Relaxed structures: Pm-3m YMg(100) on P4/nmm AgLaOS(102)

10 cells of YMg(100) on 3 of AgLaOS(102), with [03-1] along [20-1]; the film is strained by +1.1% and +0.8% in the plane and −1.0% along its normal. The learned potential PET-MAD placed the film on the substrate, for up to three pairs of terminations. DFT then relaxed up to 6 Å on each side of the interface, with the rest of the substrate held and the rest of the film rigid, and the same atoms of each slab alone.

The interface (36 Ag, 36 La, 40 Mg, 36 O, 36 S and 40 Y atoms), relaxed in r2SCAN+rVV10:
224
Lattice="0 12.118 0 -12.1564 0 0 0 0 44.8" pbc="T T F"
O -12.155 4.626 6.525
O -8.103 4.626 6.525
O -4.051 4.626 6.525
S -12.154 1.232 6.79
S -8.102 1.232 6.79
S -4.05 1.232 6.79
Ag -12.154 10.714 6.82
Ag -8.102 10.714 6.82
Ag -4.05 10.714 6.82
La -10.132 3.716 7.259
La -6.08 3.716 7.259
La -2.028 3.716 7.259
La -8.104 6.855 7.258
La -4.052 6.855 7.258
La 0 6.855 7.258
S -10.128 9.266 7.381
S -6.076 9.266 7.381
S -2.023 9.266 7.381
Ag -10.129 0.139 7.972
Ag -6.077 0.139 7.972
Ag -2.025 0.139 7.972
O -10.131 5.942 8.009
O -6.079 5.942 8.009
O -2.027 5.942 8.009
Ag -8.105 1.325 9.481
Ag -4.053 1.325 9.481
Ag -0.001 1.325 9.481
O -8.104 7.306 9.514
O -4.051 7.306 9.514
O 0.001 7.306 9.514
S -12.152 3.929 9.823
S -8.099 3.929 9.823
S -4.047 3.929 9.823
La -8.106 9.608 10.153
La -4.054 9.608 10.153
La -0.002 9.608 10.153
La -10.131 6.397 10.36
La -6.079 6.397 10.36
La -2.027 6.397 10.36
S -10.129 12.057 10.634
S -6.076 12.057 10.634
S -2.024 12.057 10.634
Ag -10.132 2.601 10.996
Ag -6.08 2.601 10.996
Ag -2.028 2.601 10.996
O -10.13 8.682 10.968
O -6.078 8.682 10.968
O -2.026 8.682 10.968
Ag -8.104 3.988 12.478
Ag -4.052 3.988 12.478
Ag 0 3.988 12.478
O -8.104 10.047 12.478
O -4.052 10.047 12.478
O 0 10.047 12.478
S -8.104 6.635 12.822
S -4.052 6.635 12.822
S 0 6.635 12.822
La -8.104 0.2 13.161
La -4.052 0.2 13.161
La 0 0.2 13.161
La -10.13 9.132 13.302
La -6.078 9.132 13.302
La -2.026 9.132 13.302
S -10.13 2.696 13.641
S -6.078 2.696 13.641
S -2.026 2.696 13.641
Ag -10.13 5.343 13.985
Ag -6.078 5.343 13.985
Ag -2.026 5.343 13.985
O -10.13 11.402 13.985
O -6.078 11.402 13.985
O -2.026 11.402 13.985
O -8.104 0.639 15.491
O -4.052 0.639 15.491
O 0 0.639 15.491
Ag -8.104 6.698 15.491
Ag -4.052 6.698 15.491
Ag 0 6.698 15.491
S -8.104 9.345 15.835
S -4.052 9.345 15.835
S 0 9.345 15.835
La -8.104 2.909 16.174
La -4.052 2.909 16.174
La 0 2.909 16.174
La -10.13 11.842 16.314
La -6.078 11.842 16.314
La -2.026 11.842 16.314
S -10.13 5.406 16.653
S -6.078 5.406 16.653
S -2.026 5.406 16.653
O -10.13 1.994 16.997
O -6.078 1.994 16.997
O -2.026 1.994 16.997
Ag -10.13 8.053 16.997
Ag -6.078 8.053 16.997
Ag -2.026 8.053 16.997
O -12.152 3.298 18.541
O -8.107 3.325 18.494
O -4.032 3.312 18.518
Ag -0.004 9.557 18.53
Ag -8.013 9.532 18.622
Ag -4.452 9.663 18.642
S -4.05 12.116 18.737
S -12.144 12.071 18.92
S -8.067 12.075 18.922
La -12.144 5.607 19.064
La -8.099 5.617 19.066
La -4.033 5.588 19.075
La -2.038 2.347 19.33
La -10.096 2.379 19.32
La -6.072 2.355 19.326
S -10.119 8.103 19.635
S -2.068 8.136 19.568
S -6.1 8.075 19.678
O -10.146 4.702 19.931
O -6.07 4.683 19.876
O -1.977 4.684 19.957
Ag -10.064 11.004 20.069
Ag -2.358 10.675 20.283
Ag -5.367 11.035 21.08
O -8.085 6.131 21.405
O -4.04 6.075 21.404
O -12.101 6.23 21.424
Ag -7.747 0.122 21.602
La -0.208 8.489 21.796
Ag -0.529 12.102 21.811
S -8.145 2.775 21.948
La -4.1 8.268 22.021
S -3.986 2.838 22.149
La -6.083 5.049 22.129
La -8.006 8.32 22.122
Ag -3.257 0.139 22.247
La -10.12 5.192 22.158
La -1.995 5.189 22.197
S -10.353 10.453 22.48
S -11.949 3.053 22.747
O -2.018 7.547 22.938
O -6.064 7.277 23.118
Ag -5.671 0.308 23.561
O -9.497 7.258 23.686
Ag -1.714 1.776 23.777
Ag -8.682 11.463 24.061
Y -7.896 2.143 24.528
S -0.552 10.086 24.6
Y -11.472 0.434 24.733
S -4.169 9.137 24.755
Y -4.177 2.935 24.883
Y -10.233 8.95 24.984
Y -1.816 7.754 25.117
Y -2.866 11.427 25.106
Y -5.572 6.849 25.231
Y -0.231 4.101 25.261
Y -9.021 5.829 25.329
Y -6.457 10.39 25.4
Mg -5.402 0.771 26.938
Mg -1.741 1.784 26.87
Mg -6.557 4.148 26.899
Mg -2.967 5.356 26.892
Mg -9.043 11.649 26.895
Mg -10.034 2.948 26.96
Mg -11.521 6.734 27.111
Mg -0.522 10.258 27.14
Mg -7.794 8.042 27.218
Mg -4.089 9.085 27.286
Y -11.474 0.662 28.839
Y -7.732 1.843 28.947
Y -4.106 3.034 28.883
Y -0.495 4.212 28.894
Y -9.003 5.454 28.908
Y -5.384 6.611 28.915
Y -10.217 9.141 28.932
Y -2.965 11.603 28.893
Y -1.741 7.822 28.979
Y -6.552 10.418 28.972
Mg -5.359 0.628 30.809
Mg -1.712 1.84 30.809
Mg -10.222 3.052 30.809
Mg -6.575 4.263 30.809
Mg -2.928 5.475 30.809
Mg -11.438 6.687 30.809
Mg -7.791 7.899 30.809
Mg -4.144 9.111 30.809
Mg -0.497 10.322 30.809
Mg -9.006 11.534 30.809
Y -11.438 0.628 32.692
Y -7.791 1.84 32.692
Y -4.144 3.052 32.692
Y -0.497 4.263 32.692
Y -9.006 5.475 32.692
Y -5.359 6.687 32.692
Y -1.712 7.899 32.692
Y -10.222 9.111 32.692
Y -6.575 10.322 32.692
Y -2.928 11.534 32.692
Mg -5.358 0.627 34.542
Mg -1.711 1.839 34.542
Mg -10.22 3.051 34.542
Mg -6.573 4.263 34.542
Mg -2.926 5.474 34.542
Mg -11.436 6.686 34.542
Mg -7.789 7.898 34.542
Mg -4.142 9.11 34.542
Mg -0.495 10.322 34.542
Mg -9.005 11.533 34.542
Y -11.439 0.626 36.434
Y -7.792 1.837 36.434
Y -4.145 3.049 36.434
Y -0.498 4.261 36.434
Y -9.008 5.473 36.434
Y -5.361 6.685 36.434
Y -1.714 7.896 36.434
Y -10.223 9.108 36.434
Y -6.576 10.32 36.434
Y -2.929 11.532 36.434
Mg -5.359 0.625 38.35
Mg -1.712 1.837 38.35
Mg -10.221 3.048 38.35
Mg -6.574 4.26 38.35
Mg -2.927 5.472 38.35
Mg -11.437 6.684 38.35
Mg -7.79 7.896 38.35
Mg -4.143 9.107 38.35
Mg -0.496 10.319 38.35
Mg -9.005 11.531 38.35

The strained slab of Pm-3m YMg(100) alone (40 Mg and 40 Y atoms), relaxed in r2SCAN+rVV10:
80
Lattice="0 12.118 0 -12.1564 0 0 0 0 26.88" pbc="T T F"
Y -11.419 0.649 6.894
Y -7.772 1.861 6.894
Y -4.126 3.073 6.894
Y -0.479 4.284 6.894
Y -8.989 5.496 6.893
Y -5.342 6.708 6.894
Y -1.694 7.92 6.893
Y -10.205 9.132 6.894
Y -6.558 10.344 6.893
Y -2.91 11.556 6.892
Mg -5.341 0.648 8.681
Mg -1.695 1.86 8.681
Mg -10.204 3.073 8.682
Mg -6.558 4.285 8.682
Mg -2.91 5.496 8.681
Mg -11.42 6.707 8.681
Mg -7.773 7.92 8.681
Mg -4.125 9.133 8.679
Mg -0.48 10.344 8.681
Mg -8.988 11.555 8.681
Y -11.42 0.649 10.545
Y -7.773 1.861 10.545
Y -4.126 3.073 10.545
Y -0.479 4.284 10.545
Y -8.988 5.497 10.545
Y -5.341 6.709 10.545
Y -1.695 7.921 10.545
Y -10.205 9.132 10.545
Y -6.556 10.343 10.545
Y -2.91 11.555 10.546
Mg -5.341 0.649 12.445
Mg -1.694 1.861 12.445
Mg -10.204 3.073 12.445
Mg -6.557 4.284 12.445
Mg -2.91 5.496 12.445
Mg -11.419 6.708 12.445
Mg -7.772 7.92 12.445
Mg -4.126 9.132 12.445
Mg -0.479 10.343 12.445
Mg -8.988 11.555 12.445
Y -11.419 0.649 14.328
Y -7.772 1.861 14.328
Y -4.126 3.073 14.328
Y -0.479 4.284 14.328
Y -8.988 5.496 14.328
Y -5.341 6.708 14.328
Y -1.694 7.92 14.328
Y -10.204 9.132 14.328
Y -6.557 10.343 14.328
Y -2.91 11.555 14.328
Mg -5.34 0.648 16.178
Mg -1.693 1.86 16.178
Mg -10.202 3.072 16.178
Mg -6.555 4.284 16.178
Mg -2.908 5.495 16.178
Mg -11.418 6.707 16.178
Mg -7.771 7.919 16.178
Mg -4.124 9.131 16.178
Mg -0.477 10.343 16.178
Mg -8.986 11.554 16.178
Y -11.421 0.647 18.07
Y -7.774 1.858 18.07
Y -4.127 3.07 18.07
Y -0.48 4.282 18.07
Y -8.989 5.494 18.07
Y -5.343 6.706 18.07
Y -1.696 7.917 18.07
Y -10.205 9.129 18.07
Y -6.558 10.341 18.07
Y -2.911 11.553 18.07
Mg -5.34 0.646 19.986
Mg -1.694 1.858 19.986
Mg -10.203 3.07 19.986
Mg -6.556 4.281 19.986
Mg -2.909 5.493 19.986
Mg -11.419 6.705 19.986
Mg -7.772 7.917 19.986
Mg -4.125 9.129 19.986
Mg -0.478 10.34 19.986
Mg -8.987 11.552 19.986

The interface (36 Ag, 36 La, 40 Mg, 36 O, 36 S and 40 Y atoms), relaxed in r2SCAN+rVV10:
224
Lattice="0 12.118 0 -12.1564 0 0 0 0 44.8" pbc="T T F"
O -12.155 4.626 6.669
O -8.103 4.626 6.669
O -4.051 4.626 6.669
S -12.154 1.232 6.933
S -8.102 1.232 6.933
S -4.05 1.232 6.933
Ag -12.154 10.714 6.964
Ag -8.102 10.714 6.964
Ag -4.05 10.714 6.964
La -10.132 3.716 7.403
La -6.08 3.716 7.403
La -2.028 3.716 7.403
La -8.104 6.855 7.402
La -4.052 6.855 7.402
La 0 6.855 7.402
S -10.128 9.266 7.525
S -6.076 9.266 7.525
S -2.023 9.266 7.525
Ag -10.129 0.139 8.116
Ag -6.077 0.139 8.116
Ag -2.025 0.139 8.116
O -10.131 5.942 8.153
O -6.079 5.942 8.153
O -2.027 5.942 8.153
Ag -8.105 1.325 9.624
Ag -4.053 1.325 9.624
Ag -0.001 1.325 9.624
O -8.104 7.306 9.658
O -4.051 7.306 9.658
O 0.001 7.306 9.658
S -12.152 3.929 9.967
S -8.099 3.929 9.967
S -4.047 3.929 9.967
La -8.106 9.608 10.296
La -4.054 9.608 10.296
La -0.002 9.608 10.296
La -10.131 6.397 10.504
La -6.079 6.397 10.504
La -2.027 6.397 10.504
S -10.129 12.057 10.778
S -6.076 12.057 10.778
S -2.024 12.057 10.778
Ag -10.132 2.601 11.14
Ag -6.08 2.601 11.14
Ag -2.028 2.601 11.14
O -10.13 8.682 11.112
O -6.078 8.682 11.112
O -2.026 8.682 11.112
Ag -8.104 3.988 12.622
Ag -4.052 3.988 12.622
Ag 0 3.988 12.622
O -8.104 10.047 12.622
O -4.052 10.047 12.622
O 0 10.047 12.622
S -8.104 6.635 12.966
S -4.052 6.635 12.966
S 0 6.635 12.966
La -8.104 0.2 13.305
La -4.052 0.2 13.305
La 0 0.2 13.305
La -10.13 9.132 13.446
La -6.078 9.132 13.446
La -2.026 9.132 13.446
S -10.13 2.696 13.784
S -6.078 2.696 13.784
S -2.026 2.696 13.784
Ag -10.13 5.343 14.128
Ag -6.078 5.343 14.128
Ag -2.026 5.343 14.128
O -10.13 11.402 14.128
O -6.078 11.402 14.128
O -2.026 11.402 14.128
O -8.104 0.639 15.635
O -4.052 0.639 15.635
O 0 0.639 15.635
Ag -8.104 6.698 15.635
Ag -4.052 6.698 15.635
Ag 0 6.698 15.635
S -8.104 9.345 15.979
S -4.052 9.345 15.979
S 0 9.345 15.979
La -8.104 2.909 16.317
La -4.052 2.909 16.317
La 0 2.909 16.317
La -10.13 11.842 16.458
La -6.078 11.842 16.458
La -2.026 11.842 16.458
S -10.13 5.406 16.797
S -6.078 5.406 16.797
S -2.026 5.406 16.797
O -10.13 1.994 17.141
O -6.078 1.994 17.141
O -2.026 1.994 17.141
Ag -10.13 8.053 17.141
Ag -6.078 8.053 17.141
Ag -2.026 8.053 17.141
O -12.155 3.345 18.643
O -8.108 3.346 18.64
O -4.045 3.358 18.625
Ag -12.145 9.494 18.738
Ag -8.139 9.467 18.7
Ag -4.005 9.529 18.715
S -8.126 12.069 18.953
S -0.05 12.051 19.009
S -4.004 12.052 19.095
La -12.143 5.622 19.226
La -8.109 5.616 19.24
La -4.052 5.631 19.215
La -10.139 2.395 19.486
La -6.069 2.439 19.474
La -2.018 2.419 19.495
S -10.129 8.066 19.779
S -6.077 8.131 19.754
S -2.007 8.162 19.797
O -10.143 4.698 20.077
O -6.068 4.746 20.062
O -2.016 4.748 20.076
Ag -10.107 11.026 20.162
Ag -6.154 10.989 20.159
Ag -1.833 11.07 20.544
O -12.141 6.061 21.627
O -8.094 6.057 21.604
O -4.045 6.122 21.583
Ag -4.192 0.216 21.911
S -4.037 2.746 21.953
S -0.017 2.615 22.112
S -8.116 2.788 22.061
La -4.069 8.381 22.112
La -12.088 8.279 22.224
La -8.116 8.302 22.209
La -10.138 5.033 22.347
La -6.076 5.15 22.348
La -2.046 5.207 22.323
Ag -7.344 0.547 22.378
S -10.253 10.586 22.611
S -6.126 10.587 22.692
Ag -0.162 0.168 22.861
S -2.243 10.75 23.044
O -6.041 7.462 23.102
O -2.015 7.579 23.111
O -10.045 7.289 23.198
Ag -9.639 0.458 24.203
Ag -5.346 1.886 24.153
Ag -2.436 2.518 24.246
Mg -11.783 2.308 24.677
Mg -8.069 2.73 24.74
Mg -2.047 8.537 24.868
Mg -3.406 12.106 24.9
Mg -5.84 7.616 25.04
Mg -6.879 11.35 24.996
Mg -9.645 6.867 25.095
Mg -10.386 9.966 25.056
Mg -4.351 4.191 25.428
Mg -0.8 5.24 25.587
Y -0.784 11.319 26.923
Y -6.995 5.235 27.048
Y -9.374 0.509 27.113
Y -5.678 1.541 27.092
Y -10.425 4.121 27.114
Y -1.973 2.722 27.153
Y -3.371 6.575 27.235
Y -4.528 10.009 27.207
Y -11.816 7.833 27.276
Y -8.13 8.942 27.256
Mg -4.495 4.038 28.925
Mg -0.837 5.245 28.947
Mg -3.238 0.353 29.003
Mg -11.759 1.624 29.015
Mg -8.088 2.827 29.015
Mg -9.336 6.501 29.038
Mg -10.576 10.21 29.036
Mg -6.938 11.371 29.045
Mg -5.771 7.644 29.068
Mg -2.056 8.992 29.075
Y -9.35 0.428 30.869
Y -5.703 1.64 30.869
Y -2.056 2.851 30.869
Y -10.566 4.063 30.869
Y -6.919 5.275 30.869
Y -3.272 6.487 30.869
Y -11.781 7.699 30.869
Y -8.135 8.91 30.869
Y -4.488 10.122 30.869
Y -0.841 11.334 30.869
Mg -3.272 0.428 32.751
Mg -11.781 1.64 32.751
Mg -8.135 2.851 32.751
Mg -4.488 4.063 32.751
Mg -0.841 5.275 32.751
Mg -9.35 6.487 32.751
Mg -5.703 7.699 32.751
Mg -2.056 8.91 32.751
Mg -10.566 10.122 32.751
Mg -6.919 11.334 32.751
Y -9.354 0.428 34.624
Y -5.707 1.64 34.624
Y -2.06 2.852 34.624
Y -10.569 4.064 34.624
Y -6.922 5.276 34.624
Y -3.275 6.487 34.624
Y -11.785 7.699 34.624
Y -8.138 8.911 34.624
Y -4.491 10.123 34.624
Y -0.844 11.335 34.624
Mg -3.271 0.43 36.498
Mg -11.781 1.641 36.498
Mg -8.134 2.853 36.498
Mg -4.487 4.065 36.498
Mg -0.84 5.277 36.498
Mg -9.35 6.489 36.498
Mg -5.703 7.7 36.498
Mg -2.056 8.912 36.498
Mg -10.565 10.124 36.498
Mg -6.918 11.336 36.498
Y -9.352 0.426 38.298
Y -5.705 1.638 38.298
Y -2.058 2.85 38.298
Y -10.567 4.062 38.298
Y -6.92 5.274 38.298
Y -3.273 6.485 38.298
Y -11.783 7.697 38.298
Y -8.136 8.909 38.298
Y -4.489 10.121 38.298
Y -0.842 11.333 38.298

The strained slab of Pm-3m YMg(100) alone (40 Mg and 40 Y atoms), relaxed in r2SCAN+rVV10:
80
Lattice="0 12.118 0 -12.1564 0 0 0 0 26.88" pbc="T T F"
Mg -3.279 0.442 6.836
Mg -11.756 1.676 6.836
Mg -8.143 2.825 6.834
Mg -4.459 4.05 6.84
Mg -9.351 6.52 6.842
Mg -5.689 7.689 6.833
Mg -2.046 8.899 6.833
Mg -10.54 10.069 6.838
Mg -6.908 11.34 6.836
Mg -0.828 5.254 6.851
Y -9.346 0.419 8.814
Y -5.699 1.638 8.816
Y -2.044 2.838 8.819
Y -10.541 4.063 8.821
Y -6.911 5.268 8.81
Y -3.269 6.485 8.816
Y -11.775 7.699 8.823
Y -8.114 8.905 8.82
Y -4.471 10.117 8.81
Y -0.827 11.333 8.803
Mg -3.263 0.42 10.693
Mg -11.768 1.637 10.695
Mg -8.125 2.843 10.697
Mg -4.477 4.06 10.694
Mg -0.832 5.268 10.694
Mg -9.337 6.488 10.697
Mg -5.692 7.693 10.696
Mg -2.047 8.911 10.694
Mg -10.556 10.116 10.695
Mg -6.906 11.332 10.696
Y -9.34 0.424 12.552
Y -5.693 1.636 12.552
Y -2.046 2.848 12.552
Y -10.556 4.06 12.552
Y -6.909 5.271 12.552
Y -3.262 6.483 12.552
Y -11.771 7.695 12.552
Y -8.124 8.907 12.552
Y -4.477 10.119 12.552
Y -0.83 11.33 12.552
Mg -3.262 0.424 14.435
Mg -11.771 1.636 14.435
Mg -8.124 2.848 14.435
Mg -4.477 4.06 14.435
Mg -0.83 5.271 14.435
Mg -9.34 6.483 14.435
Mg -5.693 7.695 14.435
Mg -2.046 8.907 14.435
Mg -10.556 10.119 14.435
Mg -6.909 11.33 14.435
Y -9.343 0.425 16.308
Y -5.696 1.637 16.308
Y -2.05 2.849 16.308
Y -10.559 4.06 16.308
Y -6.912 5.272 16.308
Y -3.265 6.484 16.308
Y -11.775 7.696 16.308
Y -8.128 8.908 16.308
Y -4.481 10.119 16.308
Y -0.834 11.331 16.308
Mg -3.261 0.426 18.182
Mg -11.771 1.638 18.182
Mg -8.123 2.85 18.182
Mg -4.477 4.061 18.182
Mg -0.83 5.273 18.182
Mg -9.339 6.485 18.182
Mg -5.692 7.697 18.182
Mg -2.045 8.909 18.182
Mg -10.555 10.12 18.182
Mg -6.908 11.332 18.182
Y -9.341 0.423 19.982
Y -5.694 1.635 19.982
Y -2.048 2.846 19.982
Y -10.557 4.058 19.982
Y -6.91 5.27 19.982
Y -3.263 6.482 19.982
Y -11.773 7.694 19.982
Y -8.126 8.905 19.982
Y -4.479 10.117 19.982
Y -0.832 11.329 19.982
